Relaxed structures: C2/c Cu6Sn5(100) on Fm-3m Au(110)

1 cell of Cu6Sn5(100) on 6 of Au(110), with [010] along [1-1-1]; the film is strained by +2.5% and −1.6% in the plane and −0.2% along its normal. The learned potential PET-MAD placed the film on the substrate, for up to three pairs of terminations. DFT then relaxed up to 6 Å on each side of the interface, with the rest of the substrate held and the rest of the film rigid, and the same atoms of each slab alone.

The strained slab of C2/c Cu6Sn5(100) alone (36 Cu and 30 Sn atoms), relaxed in r2SCAN+rVV10:
66
Lattice="5.8147 4.1116 0 -5.8147 8.2232 0 0 0 28.8" pbc="T T F"
Sn 1.93 3.211 6.822
Sn 0.683 8.497 6.823
Cu 0.987 5.752 6.951
Cu -1.399 10.234 6.951
Sn -1.411 4.966 7.514
Sn -5.673 8.12 7.513
Cu -0.477 2.455 7.961
Cu -3.615 6.402 7.961
Sn 2.815 5.75 8.726
Sn -2.005 8.509 8.726
Cu 3.57 3.053 9.007
Cu 0.288 6.898 9.007
Cu -1.471 3.566 9.938
Cu -4.332 7.711 9.937
Sn 1.246 2.319 9.962
Cu 4.968 4.883 10.011
Cu -1.903 6.19 10.012
Sn 1.754 8.847 9.963
Cu 2.757 4.165 11.115
Sn 0.317 5.268 11.117
Cu -0.492 8.038 11.111
Sn -0.717 10.705 11.116
Cu 0.715 0.561 12.044
Cu -2.226 4.648 12.047
Sn 4.156 6.121 12.261
Sn -2.799 7.374 12.26
Sn 2.435 2.38 13.06
Sn 1.294 7.748 13.057
Cu 1.861 5.107 13.272
Cu -1.078 9.193 13.273
Sn -0.678 4.456 14.212
Sn 0.385 11.366 14.209
Cu 0.09 1.705 14.257
Cu -3.099 5.62 14.257
Cu 1.525 3.517 15.358
Sn 3.63 5.008 15.357
Cu 1.029 6.247 15.358
Sn -1.575 7.489 15.358
Cu 0.532 8.979 15.359
Cu -1.878 10.357 15.358
Cu -0.657 2.76 16.462
Cu -3.847 6.68 16.46
Sn 2.735 8.04 16.509
Sn -4.141 9.354 16.509
Cu 3.112 3.239 17.43
Cu 0.263 7.394 17.432
Sn 0.734 4.745 17.68
Sn -0.364 10.135 17.68
Sn 4.805 5.07 18.381
Sn -2.028 6.41 18.379
Cu -1.536 3.714 18.662
Cu -4.45 7.817 18.662
Cu 2.462 4.413 19.572
Cu -0.624 8.394 19.571
Sn 1.77 7.33 19.711
Sn -3.149 10.022 19.709
Cu 0.34 0.733 20.674
Cu -2.267 5.057 20.672
Cu 3.948 6.148 20.661
Cu -2.757 7.576 20.661
Sn 0.129 3.622 20.857
Sn 0.897 10.335 20.858
Cu 1.685 5.529 21.627
Cu -1.419 9.505 21.621
Sn 3.874 3.846 21.958
Sn -0.561 6.874 21.954

The interface (48 Au, 36 Cu and 30 Sn atoms), relaxed in r2SCAN+rVV10:
114
Lattice="5.8147 4.1116 0 -5.8147 8.2232 0 0 0 40.32" pbc="T T F"
Au -1.448 2.052 6.887
Au 1.46 2.052 6.887
Au -4.355 6.164 6.887
Au -1.448 6.164 6.887
Au 1.46 6.164 6.887
Au -1.448 10.275 6.887
Au -2.903 4.108 8.146
Au 0.005 4.108 8.146
Au 2.912 4.108 8.146
Au -5.81 8.22 8.146
Au -2.903 8.219 8.146
Au 0.005 8.22 8.146
Au -1.45 2.054 9.73
Au 1.458 2.054 9.73
Au -4.357 6.166 9.73
Au -1.45 6.166 9.73
Au 1.458 6.166 9.73
Au -1.45 10.278 9.73
Au 0.002 0.001 11.144
Au -2.906 4.112 11.144
Au 0.002 4.112 11.144
Au 2.909 4.112 11.144
Au -2.906 8.224 11.144
Au 0.001 8.224 11.144
Au -1.407 2.008 12.615
Au -1.431 6.131 12.597
Au 1.492 6.16 12.587
Au -1.469 10.32 12.613
Au 1.41 10.27 12.591
Au 1.427 2.09 12.691
Au -2.936 8.206 13.894
Au -2.872 4.132 14.017
Au -0.062 8.164 14.03
Au 2.927 4.104 14.138
Au 0.047 4.168 14.105
Au -5.763 8.225 14.223
Au -1.34 2.118 15.439
Au 1.509 6.247 15.437
Au 1.346 10.118 15.467
Au -1.605 10.262 15.505
Au -1.488 6.119 15.559
Au 1.395 2.638 16.085
Au -3.33 8.263 16.536
Au 2.752 8.207 17.043
Au -0.147 8.262 16.982
Au 3.121 4.621 17.253
Au -0.124 11.79 17.268
Au 0.546 5.501 17.877
Sn -0.741 3.056 18
Cu -1.876 6.224 18.157
Cu 1.222 1.385 18.472
Sn -2.159 8.754 18.842
Cu 2.613 6.479 19.301
Cu 4.817 4.885 19.457
Sn 2.019 9.216 19.498
Cu -0.373 10.467 19.506
Sn 2.74 3.31 19.577
Cu 0.05 7.54 19.558
Cu 0.455 2.542 20.638
Sn 0.178 5.196 20.676
Cu -2.15 6.803 20.681
Sn -4.635 8.046 20.76
Cu 1.671 7.352 21.535
Cu 4.488 3.221 21.625
Sn 3.936 5.935 21.749
Sn -0.722 8.782 21.856
Sn 2.23 2.211 22.636
Sn -2.456 5.037 22.587
Cu -0.162 3.639 22.82
Cu -3.022 7.777 22.843
Sn 1.331 5.827 23.732
Sn 0.268 11.251 23.735
Cu 3.662 4.192 23.78
Cu 1.036 8.5 23.779
Sn -0.628 1.95 24.881
Cu 1.478 3.44 24.882
Cu -0.932 4.818 24.881
Cu -3.343 6.2 24.88
Sn -1.238 7.691 24.88
Cu -3.839 8.931 24.881
Cu 2.914 5.252 25.982
Sn 2.62 7.926 26.031
Cu 0.289 9.556 25.985
Sn -2.134 10.724 26.032
Cu 1.143 1.849 26.968
Cu -1.731 5.985 26.965
Sn 0.57 4.575 27.181
Sn -4.104 7.433 27.182
Sn 4.663 4.949 27.978
Sn -0.01 7.804 27.981
Cu 2.291 6.394 28.194
Cu -0.584 10.531 28.193
Cu 0.226 2.802 29.121
Cu -2.324 7.169 29.122
Sn -2.121 4.484 29.152
Sn -3.125 9.943 29.153
Cu 3.829 6.164 30.232
Cu -0.878 9 30.231
Cu 4.479 3.446 30.289
Sn 1.733 4.63 30.33
Cu 1.465 7.483 30.289
Sn 1.267 10.465 30.328
Cu -0.596 3.881 31.259
Cu -3.064 8.299 31.257
Sn 0.185 1.229 31.548
Sn -0.823 6.681 31.55
Cu 3.492 4.498 32.308
Cu 0.804 8.765 32.307
Sn 2.818 7.036 32.675
Sn -1.366 10.247 32.675
Cu -1.451 4.923 33.302
Cu -3.764 9.453 33.299
Sn 1.094 3.773 33.392
Sn -3.528 6.675 33.392

The strained slab of C2/c Cu6Sn5(100) alone (36 Cu and 30 Sn atoms), relaxed in r2SCAN+rVV10:
66
Lattice="5.8147 4.1116 0 -5.8147 8.2232 0 0 0 28.8" pbc="T T F"
Sn -0.795 3.124 6.841
Sn -2.273 8.245 6.842
Cu 1.352 1.449 7.21
Cu -1.41 5.664 7.21
Sn 2.832 3.431 7.84
Sn 2.042 9.04 7.841
Cu 4.865 4.959 8.143
Cu 2.647 6.25 8.148
Cu -0.076 7.633 8.144
Cu -0.555 10.155 8.148
Sn 0.315 5.203 9.133
Sn -4.604 7.893 9.133
Cu 0.55 2.572 9.254
Cu -2.201 6.794 9.254
Cu 4.496 3.291 10.124
Cu 1.62 7.425 10.123
Sn 3.998 6.017 10.443
Sn -0.784 8.803 10.444
Sn 2.267 2.224 11.139
Sn -2.446 5.058 11.139
Cu -0.102 3.735 11.385
Cu -3.082 7.796 11.384
Cu 3.661 4.207 12.345
Sn 1.331 5.841 12.297
Cu 1.036 8.515 12.344
Sn 0.268 11.266 12.3
Sn -0.629 1.964 13.446
Cu 1.478 3.454 13.447
Cu -0.932 4.833 13.446
Cu -3.344 6.215 13.445
Sn -1.239 7.706 13.445
Cu -3.84 8.945 13.446
Cu 2.913 5.266 14.547
Sn 2.62 7.941 14.596
Cu 0.288 9.57 14.55
Sn -2.134 10.739 14.597
Cu 1.143 1.864 15.533
Cu -1.731 6 15.53
Sn 0.57 4.59 15.746
Sn -4.105 7.448 15.747
Sn 4.663 4.963 16.544
Sn -0.011 7.819 16.547
Cu 2.291 6.408 16.759
Cu -0.584 10.546 16.759
Cu 0.225 2.817 17.686
Sn -2.122 4.498 17.717
Cu -2.324 7.184 17.687
Sn -3.125 9.958 17.718
Cu 3.829 6.178 18.797
Cu -0.878 9.015 18.797
Cu 4.478 3.46 18.854
Sn 1.733 4.645 18.895
Cu 1.464 7.498 18.854
Sn 1.266 10.479 18.893
Cu -0.597 3.895 19.823
Cu -3.065 8.313 19.822
Sn 0.185 1.243 20.114
Sn -0.824 6.695 20.115
Cu 3.491 4.513 20.873
Cu 0.804 8.78 20.872
Sn 2.818 7.051 21.24
Sn -1.366 10.261 21.24
Cu -1.452 4.938 21.867
Cu -3.764 9.468 21.864
Sn 1.093 3.788 21.957
Sn -3.529 6.689 21.957

The interface (48 Au, 36 Cu and 30 Sn atoms), relaxed in r2SCAN+rVV10:
114
Lattice="5.8147 4.1116 0 -5.8147 8.2232 0 0 0 40.32" pbc="T T F"
Au -1.448 2.052 6.712
Au 1.46 2.052 6.712
Au -4.355 6.164 6.712
Au -1.448 6.164 6.712
Au 1.46 6.164 6.712
Au -1.448 10.275 6.712
Au -2.903 4.108 7.97
Au 0.005 4.108 7.97
Au 2.912 4.108 7.97
Au -5.81 8.22 7.97
Au -2.903 8.219 7.97
Au 0.005 8.22 7.97
Au -1.45 2.054 9.554
Au 1.458 2.054 9.554
Au -4.357 6.166 9.554
Au -1.45 6.166 9.554
Au 1.458 6.166 9.554
Au -1.45 10.278 9.554
Au 0.002 0.001 10.969
Au -2.906 4.112 10.969
Au 0.002 4.112 10.969
Au 2.909 4.112 10.969
Au -2.906 8.224 10.969
Au 0.001 8.224 10.969
Au -1.449 2.058 12.444
Au -4.346 6.178 12.423
Au -1.462 6.15 12.421
Au -1.461 10.31 12.431
Au 1.465 2.06 12.454
Au 1.466 6.16 12.453
Au 0.001 8.223 13.775
Au 0.024 0.028 13.899
Au 0.003 4.102 13.868
Au 2.899 4.149 13.89
Au -2.888 8.235 13.891
Au 2.907 8.168 13.939
Au -1.48 6.091 15.288
Au 1.419 10.252 15.309
Au -1.453 10.4 15.316
Au 1.463 2.014 15.366
Au 4.37 6.143 15.429
Au 1.502 6.193 15.436
Au -0.17 8.309 16.519
Au -0.017 4.097 16.697
Au 3.015 4.123 16.822
Au -2.951 7.899 16.81
Au 0.021 0.074 17.01
Au -2.866 4.299 17.015
Sn 2.107 1.879 18.253
Sn 1.081 6.989 18.416
Cu -1.42 8.7 18.68
Cu 1.442 4.485 18.762
Sn -1.143 3.872 19.275
Sn 0.026 10.834 19.264
Cu -0.269 1.206 19.424
Cu -3.519 5.081 19.485
Sn 3.353 4.347 20.534
Sn -1.977 6.898 20.538
Cu 0.135 8.441 20.61
Cu -2.233 9.826 20.646
Cu 1.113 2.933 20.658
Cu 0.526 5.647 20.669
Cu -1.138 2.236 21.593
Cu -4.27 6.156 21.634
Sn 2.281 7.473 21.747
Sn -4.525 8.79 21.715
Cu 2.755 2.747 22.666
Cu -0.251 6.817 22.669
Sn 0.331 4.146 22.879
Sn -0.745 9.545 22.886
Sn 4.439 4.572 23.624
Sn -2.517 5.828 23.621
Cu -1.95 3.187 23.836
Cu -4.889 7.273 23.837
Cu 2.094 3.896 24.821
Sn 1.326 6.647 24.776
Cu -1.096 7.812 24.821
Sn -3.426 9.446 24.773
Cu 0.126 0.214 25.922
Sn -0.18 3.088 25.921
Cu -2.782 4.327 25.922
Cu 3.529 5.708 25.922
Cu -3.279 7.059 25.924
Sn 0.429 9.681 25.922
Cu 1.347 4.952 27.026
Cu -1.844 8.871 27.024
Sn 3.678 3.323 27.073
Sn -1.076 6.121 27.073
Cu -0.673 1.381 28.007
Cu -3.614 5.469 28.009
Sn 2.768 6.941 28.223
Sn -4.187 8.194 28.222
Sn 1.029 3.178 28.989
Sn -0.061 8.578 28.987
Cu 0.529 5.925 29.206
Cu -2.48 9.961 29.206
Cu -1.335 2.503 30.22
Sn 4.709 3.973 30.182
Sn -2.033 5.373 30.18
Cu -4.45 6.465 30.218
Cu 2.443 2.875 31.228
Cu 0.168 4.325 31.191
Cu -0.249 7.143 31.227
Cu -0.852 9.773 31.191
Sn 2.214 5.952 31.559
Sn -3.066 8.38 31.555
Cu -1.971 3.767 32.336
Cu 0.392 11.604 32.337
Sn 0.075 1.879 32.604
Sn 1.483 9.049 32.607
Cu 1.593 3.993 33.241
Cu -1.015 8.318 33.241
Sn -0.452 5.719 33.555
Sn -1.954 10.827 33.557

The strained slab of C2/c Cu6Sn5(100) alone (36 Cu and 30 Sn atoms), relaxed in r2SCAN+rVV10:
66
Lattice="5.8147 4.1116 0 -5.8147 8.2232 0 0 0 28.8" pbc="T T F"
Sn 2.293 1.999 6.786
Sn 0.667 7.016 6.786
Cu 1.28 4.463 7.112
Cu -1.319 8.793 7.107
Sn -1.214 3.734 7.668
Sn 0.196 10.899 7.666
Cu -0.115 1.165 8.024
Cu 2.255 9.006 8.027
Sn 3.319 4.412 8.799
Sn -1.961 6.859 8.799
Cu 1.101 3.008 9.15
Cu 0.525 5.621 9.123
Cu 0.11 8.469 9.149
Cu -2.164 9.878 9.125
Cu -1.123 2.227 10.1
Cu -4.235 6.199 10.098
Sn 2.284 7.418 10.18
Sn -4.448 8.829 10.181
Cu 2.768 2.819 11.119
Cu -0.272 6.838 11.12
Sn 0.335 4.191 11.365
Sn -0.752 9.589 11.365
Sn 4.455 4.583 12.099
Sn -2.501 5.839 12.096
Cu -1.934 3.197 12.311
Cu -4.873 7.284 12.312
Sn -3.41 9.457 13.248
Cu 2.11 3.907 13.295
Sn 1.342 6.658 13.251
Cu -1.08 7.823 13.296
Cu 0.142 0.225 14.397
Sn -0.165 3.098 14.396
Cu -2.766 4.338 14.397
Cu 3.545 5.719 14.396
Cu -3.263 7.07 14.398
Sn 0.445 9.692 14.397
Sn 3.694 3.333 15.547
Cu 1.362 4.963 15.501
Sn -1.06 6.131 15.548
Cu -1.828 8.882 15.498
Cu -0.657 1.392 16.481
Cu -3.598 5.479 16.484
Sn 2.784 6.952 16.698
Sn -4.171 8.205 16.697
Sn 1.045 3.188 17.464
Sn -0.045 8.588 17.462
Cu 0.544 5.936 17.681
Cu -2.464 9.972 17.68
Cu -1.319 2.513 18.695
Sn 4.725 3.983 18.657
Sn -2.017 5.384 18.655
Cu -4.434 6.475 18.693
Cu 2.459 2.885 19.702
Cu 0.184 4.336 19.665
Cu -0.234 7.154 19.701
Cu -0.837 9.783 19.666
Sn 2.23 5.963 20.034
Sn -3.05 8.391 20.03
Cu -1.956 3.778 20.811
Cu 0.407 11.615 20.812
Sn 0.091 1.889 21.079
Sn 1.499 9.06 21.082
Cu 1.609 4.003 21.715
Cu -0.999 8.328 21.716
Sn -0.436 5.73 22.029
Sn -1.938 10.838 22.032
